Relaxed structures: Im-3m K(110) on Fd-3m TiW(110) [bcc (110)]

3 cells of K(110) on 2 of TiW(110), with [1-1-1] along [1-10]; the film is strained by −2.4% and −2.4% in the plane and +1.1% along its normal. The learned potential PET-MAD placed the film on the substrate, for up to three pairs of terminations. DFT then relaxed up to 6 Å on each side of the interface, with the rest of the substrate held and the rest of the film rigid, and the same atoms of each slab alone.

The interface (K12Ti24W24), relaxed in r2SCAN+rVV10:
60
Lattice="4.4839 0 0 0 12.6822 0 0 0 40.32" pbc="T T F"
Ti 2.243 3.147 7.281
Ti 0.001 4.777 7.283
Ti 2.243 9.488 7.281
Ti 0.001 11.118 7.283
W 2.243 0.003 7.462
W 0 1.574 7.466
W 2.243 6.344 7.462
W 0 7.915 7.466
W 4.483 3.178 9.524
W 2.242 4.745 9.524
W 4.483 9.519 9.524
W 2.242 11.087 9.524
Ti 2.241 1.586 9.564
Ti 4.483 6.337 9.566
Ti 2.241 7.927 9.564
Ti 4.483 12.678 9.566
W 2.242 0 11.785
W 0 1.585 11.785
Ti 2.242 3.171 11.785
Ti 0 4.756 11.785
W 2.242 6.341 11.785
W 0 7.926 11.785
Ti 2.242 9.512 11.785
Ti 0 11.097 11.785
Ti 0 0.012 14.028
Ti 2.242 1.567 14.021
W 0 3.159 14.004
W 2.241 4.763 14
Ti 0 6.346 14.017
Ti 2.241 7.92 14.021
W 4.483 9.501 13.999
W 2.242 11.104 14.003
Ti 2.242 3.149 16.203
Ti 4.482 4.761 16.228
W 2.239 6.336 16.239
Ti 2.24 9.507 16.222
Ti 4.483 11.094 16.202
W 2.242 0.002 16.266
W 0.001 1.583 16.263
W 4.481 7.92 16.252
W 2.243 4.699 18.308
W 0.003 3.207 18.382
Ti 2.233 7.952 18.449
W 4.483 9.556 18.353
W 2.243 11.052 18.373
Ti 0.002 12.598 18.443
Ti 2.238 1.653 18.518
Ti 4.473 6.304 18.512
K 1.607 4.703 21.603
K 2.447 9.341 21.605
K 4.406 0.628 21.737
K 4.263 6.927 25.497
K 2.811 2.681 25.621
K 1.278 11.155 25.661
K 4.304 0.595 29.307
K 1.315 4.823 29.307
K 2.81 9.05 29.307
K 2.811 2.708 33.091
K 4.306 6.935 33.091
K 1.317 11.163 33.091

The strained slab of Im-3m K(110) alone (K12), relaxed in r2SCAN+rVV10:
12
Lattice="4.4839 0 0 0 12.6822 0 0 0 25.6" pbc="T T F"
K 4.26 0.531 7.133
K 1.259 4.745 7.146
K 2.793 8.963 7.156
K 2.825 2.708 10.948
K 1.333 11.167 10.945
K 4.33 6.939 10.964
K 4.306 0.599 14.682
K 1.317 4.827 14.682
K 2.812 9.054 14.682
K 2.813 2.711 18.466
K 4.308 6.939 18.466
K 1.319 11.166 18.466
